Relaxed structures: R-3m LaCuO2(01-12) on F-43m GaAs(110)

5 cells of LaCuO2(01-12) on 5 of GaAs(110), with [20-2-1] along [1-1-2]; the film is strained by +1.6% and −4.3% in the plane and +1.1% along its normal. The learned potential PET-MAD placed the film on the substrate, for up to three pairs of terminations. DFT then relaxed up to 6 Å on each side of the interface, with the rest of the substrate held and the rest of the film rigid, and the same atoms of each slab alone.

The interface (60 As, 30 Cu, 60 Ga, 30 La and 60 O atoms), relaxed in r2SCAN+rVV10:
240
Lattice="3.9949 5.6497 0 -11.9848 11.2994 0 0 0 56" pbc="T T F"
As -0.008 1.229 7.477
As -4.003 6.878 7.477
As -0.008 6.878 7.477
As -7.998 12.528 7.477
As -4.003 12.528 7.477
Ga -2.005 2.421 8.146
Ga -6 8.071 8.146
Ga -2.005 8.071 8.146
Ga -9.995 13.72 8.146
Ga -6 13.72 8.146
Ga -0.001 0.015 9.63
Ga -3.996 5.665 9.63
Ga -0.001 5.665 9.63
Ga -7.991 11.314 9.63
Ga -3.996 11.314 9.63
As -2 4.246 9.73
As 1.995 4.246 9.73
As -9.99 9.896 9.73
As -5.995 9.896 9.73
As -2 9.896 9.73
As -0.001 1.387 11.696
Ga -1.998 2.811 11.728
As -3.996 7.037 11.696
As -0.001 7.037 11.696
Ga -5.992 8.46 11.728
Ga -1.998 8.46 11.728
As -7.991 12.686 11.696
As -3.996 12.687 11.696
Ga -9.987 14.11 11.728
Ga -5.992 14.11 11.728
Ga 0 0 13.709
As -1.997 4.237 13.709
As 1.998 4.237 13.709
Ga -3.995 5.65 13.709
Ga 0 5.65 13.709
As -9.987 9.887 13.709
As -5.992 9.887 13.709
As -1.997 9.887 13.709
Ga -7.99 11.299 13.709
Ga -3.995 11.299 13.709
As 0 1.412 15.707
Ga -1.997 2.825 15.707
Ga 1.998 2.825 15.707
As -3.995 7.062 15.707
As 0 7.062 15.707
Ga -5.992 8.475 15.707
Ga -1.997 8.475 15.707
As -7.99 12.712 15.707
As -3.995 12.712 15.707
Ga -5.992 14.124 15.707
Ga 0 0 17.704
As -1.997 4.237 17.704
As 1.998 4.237 17.704
Ga -3.995 5.65 17.704
Ga 0 5.65 17.704
As -9.987 9.887 17.704
As -5.992 9.887 17.704
As -1.997 9.887 17.704
Ga -7.99 11.299 17.704
Ga -3.995 11.299 17.704
As 0 1.412 19.702
Ga -1.997 2.825 19.702
Ga 1.998 2.825 19.702
As -3.995 7.062 19.702
As 0 7.062 19.702
Ga -5.992 8.475 19.702
Ga -1.997 8.475 19.702
As -7.99 12.712 19.702
As -3.995 12.712 19.702
Ga -5.992 14.124 19.702
Ga 0 0 21.699
As -1.997 4.237 21.699
As 1.998 4.237 21.699
Ga -3.995 5.65 21.699
Ga 0 5.65 21.699
As -9.987 9.887 21.699
As -5.992 9.887 21.699
As -1.997 9.887 21.699
Ga -7.99 11.299 21.699
Ga -3.995 11.299 21.699
As 0 1.412 23.697
Ga -1.997 2.825 23.697
Ga 1.998 2.825 23.697
As -3.995 7.062 23.697
As 0 7.062 23.697
Ga -5.992 8.475 23.697
Ga -1.997 8.475 23.697
As -7.99 12.712 23.697
As -3.995 12.712 23.697
Ga -5.992 14.124 23.697
Ga 0.011 0.02 25.721
As -1.992 4.23 25.677
As 2.018 4.231 25.713
Ga -3.989 5.639 25.668
Ga 0.016 5.636 25.663
As -6.026 9.834 25.712
As -9.985 9.89 25.69
As -2.009 9.895 25.684
Ga -7.989 11.304 25.683
Ga -4.04 11.275 25.702
As -3.987 7.091 27.647
As 0 7.114 27.639
As 0.029 1.433 27.729
Ga -1.957 2.85 27.694
Ga -6.08 8.37 27.696
Ga -2.009 8.523 27.702
As -7.967 12.773 27.679
Ga -5.947 14.155 27.704
Ga 2 2.881 27.773
As -4.066 12.597 27.753
Ga 0.019 5.256 29.157
Ga -7.944 10.896 29.181
Ga -3.958 5.328 29.274
Ga -4.155 11.017 29.68
Ga -11.922 11.335 29.746
As -1.978 4.052 29.845
As -6.086 9.522 29.824
As -9.964 9.772 29.793
As -1.963 9.764 29.79
As 2.06 4.199 29.861
O 0.208 0.999 31.394
O -4.483 11.63 31.467
Cu -6.105 11.082 32.239
Cu 2.713 6.162 32.34
O -2.985 7.815 32.336
La -0.876 6.995 32.535
La -8.037 8.148 32.487
La 0.458 3.424 32.59
O -1.355 4.775 32.712
La -9.864 11.287 32.689
Cu -4.586 7.207 32.751
La -2.871 10.09 32.796
Cu -3.042 4.287 32.944
O -6.104 14.67 32.911
Cu -7.788 14.136 32.98
O -7.602 10.497 33.083
O 1.202 5.703 33.163
O -6.244 6.731 33.226
O -0.7 9.311 33.232
O -9.491 13.589 33.191
O -1.005 6.915 34.919
O -8.169 8.034 34.911
O 0.532 3.418 34.975
O -9.831 11.361 35.054
O -2.674 10.212 35.153
La 0.955 5.718 35.626
Cu -2.582 6.337 35.595
La -7.751 10.3 35.628
Cu -5.759 13.135 35.602
Cu -1.02 2.877 35.681
La -6.214 6.867 35.669
La -0.573 9.156 35.681
Cu -11.412 10.82 35.701
La -9.404 13.653 35.671
Cu -4.231 9.684 35.809
O 2.992 4.631 36.341
O -4.129 5.799 36.339
O -7.317 12.571 36.32
O 1.418 7.98 36.354
O -5.814 9.137 36.376
O 0.832 5.668 38.097
O -6.359 6.798 38.097
O -0.766 9.058 38.097
O -7.957 10.188 38.097
O -9.555 13.578 38.097
Cu 0.862 1.73 38.783
La 2.859 4.552 38.785
Cu -0.736 5.12 38.783
La -4.332 5.682 38.785
La 1.261 7.942 38.785
Cu -2.333 8.509 38.783
La -5.93 9.072 38.785
Cu -9.524 9.639 38.783
Cu -3.931 11.899 38.783
La -7.528 12.462 38.785
O -0.704 1.175 39.469
O -2.301 4.565 39.469
O -3.899 7.955 39.469
O -5.497 11.345 39.469
O -7.095 14.735 39.469
O 2.751 4.426 41.222
O -4.439 5.556 41.222
O 1.153 7.816 41.222
O -6.037 8.946 41.222
O -7.635 12.336 41.222
La -0.815 1.05 41.909
Cu 1.184 3.878 41.907
La -2.413 4.44 41.909
Cu -0.414 7.267 41.907
La -4.011 7.83 41.909
Cu -7.605 8.397 41.907
Cu -2.012 10.657 41.907
La -5.609 11.22 41.909
Cu -9.203 11.787 41.907
La -7.207 14.61 41.909
O -0.382 3.323 42.593
O -1.98 6.713 42.593
O -3.578 10.102 42.593
O -10.769 11.232 42.593
O -5.176 13.492 42.593
O -0.924 0.99 44.333
O -2.522 4.379 44.333
O -4.12 7.769 44.333
O -5.718 11.159 44.333
O -7.316 14.549 44.333
La -0.505 3.262 45.028
Cu 1.508 6.092 45.024
La -2.103 6.651 45.028
Cu -5.683 7.222 45.024
Cu -0.09 9.482 45.024
La -3.701 10.041 45.028
Cu -7.281 10.612 45.024
La -10.892 11.171 45.028
La -5.299 13.431 45.028
Cu -8.879 14.002 45.024
O -0.057 5.547 45.722
O -1.655 8.937 45.722
O -8.846 10.067 45.722
O -3.253 12.327 45.722
O -10.444 13.457 45.722
O -0.618 3.201 47.423
O -2.216 6.591 47.423
O -3.813 9.98 47.423
O -11.004 11.11 47.423
O -5.411 13.37 47.423
Cu -2.231 2.645 47.968
Cu 3.362 4.905 47.968
Cu -3.829 6.034 47.968
Cu -5.427 9.424 47.968
Cu -7.025 12.814 47.968
La 1.488 2.12 48.079
La -0.11 5.51 48.079
La -1.708 8.9 48.079
La -8.899 10.03 48.079
La -3.306 12.29 48.079
O 1.793 4.346 48.603
O -5.398 5.476 48.603
O 0.195 7.736 48.603
O -6.996 8.866 48.603
O -8.594 12.255 48.603

The strained slab of R-3m LaCuO2(01-12) alone (30 Cu, 30 La and 60 O atoms), relaxed in r2SCAN+rVV10:
120
Lattice="3.9949 5.6497 0 -11.9848 11.2994 0 0 0 30.24" pbc="T T F"
O 0.311 1.273 6.819
O -1.287 4.663 6.819
O -2.885 8.053 6.819
O -4.483 11.443 6.819
O -6.081 14.832 6.819
La 0.611 3.493 7.383
Cu -2.855 4.101 7.449
Cu 2.737 6.361 7.449
La -0.987 6.883 7.383
Cu -4.453 7.491 7.449
La -8.178 8.013 7.383
La -2.585 10.273 7.383
Cu -6.051 10.881 7.449
La -9.776 11.402 7.383
Cu -7.649 14.271 7.449
O 1.131 5.807 8.002
O -6.06 6.937 8.002
O -0.467 9.197 8.002
O -7.658 10.327 8.002
O -9.256 13.717 8.002
O 0.552 3.456 9.739
O -1.046 6.846 9.739
O -8.237 7.976 9.739
O -2.644 10.236 9.739
O -9.835 11.366 9.739
Cu -1.012 2.912 10.422
La 1.01 5.746 10.427
Cu -2.61 6.302 10.422
La -6.18 6.876 10.427
La -0.588 9.136 10.427
Cu -4.208 9.692 10.422
La -7.778 10.265 10.427
Cu -11.399 10.822 10.422
Cu -5.806 13.082 10.422
La -9.377 13.655 10.427
O 3.028 4.628 11.119
O -4.163 5.758 11.119
O 1.43 8.018 11.119
O -5.761 9.148 11.119
O -7.359 12.538 11.119
O 0.871 5.676 12.871
O -6.32 6.806 12.871
O -0.727 9.065 12.871
O -7.918 10.195 12.871
O -9.516 13.585 12.871
Cu 0.902 1.737 13.557
La 2.898 4.56 13.559
Cu -0.696 5.127 13.557
La -4.293 5.689 13.559
La 1.3 7.949 13.559
Cu -2.294 8.517 13.557
La -5.891 9.079 13.559
Cu -9.485 9.646 13.557
Cu -3.892 11.906 13.557
La -7.489 12.469 13.559
O -0.664 1.182 14.242
O -2.262 4.572 14.242
O -3.86 7.962 14.242
O -5.458 11.352 14.242
O -7.056 14.742 14.242
O 2.791 4.433 15.996
O -4.4 5.563 15.996
O 1.193 7.823 15.996
O -5.998 8.953 15.996
O -7.596 12.343 15.996
La -0.775 1.057 16.683
Cu 1.223 3.885 16.681
La -2.373 4.447 16.683
Cu -0.375 7.274 16.681
La -3.971 7.837 16.683
Cu -7.566 8.404 16.681
Cu -1.973 10.664 16.681
La -5.569 11.227 16.683
Cu -9.164 11.794 16.681
La -7.167 14.617 16.683
O -0.343 3.33 17.367
O -1.941 6.72 17.367
O -3.539 10.11 17.367
O -10.73 11.239 17.367
O -5.137 13.499 17.367
O -0.885 0.997 19.107
O -2.483 4.386 19.107
O -4.081 7.776 19.107
O -5.679 11.166 19.107
O -7.277 14.556 19.107
La -0.466 3.269 19.802
Cu -4.046 3.84 19.798
Cu 1.547 6.1 19.798
La -2.064 6.659 19.802
Cu -5.644 7.229 19.798
La -3.662 10.048 19.802
Cu -7.242 10.619 19.798
La -10.853 11.178 19.802
La -5.26 13.438 19.802
Cu -8.84 14.009 19.798
O -0.018 5.554 20.496
O -1.616 8.944 20.496
O -8.807 10.074 20.496
O -3.214 12.334 20.496
O -10.405 13.464 20.496
O -0.578 3.208 22.197
O -2.176 6.598 22.197
O -3.774 9.988 22.197
O -10.965 11.117 22.197
O -5.372 13.377 22.197
Cu -2.192 2.652 22.742
Cu 3.402 4.912 22.742
Cu -3.789 6.042 22.742
Cu -5.387 9.431 22.742
Cu -6.985 12.821 22.742
La -0.071 5.517 22.852
La -1.669 8.907 22.852
La -8.86 10.037 22.852
La -3.267 12.297 22.852
La -10.458 13.427 22.852
O 1.832 4.353 23.377
O -5.359 5.483 23.377
O 0.234 7.743 23.377
O -6.957 8.873 23.377
O -8.555 12.262 23.377
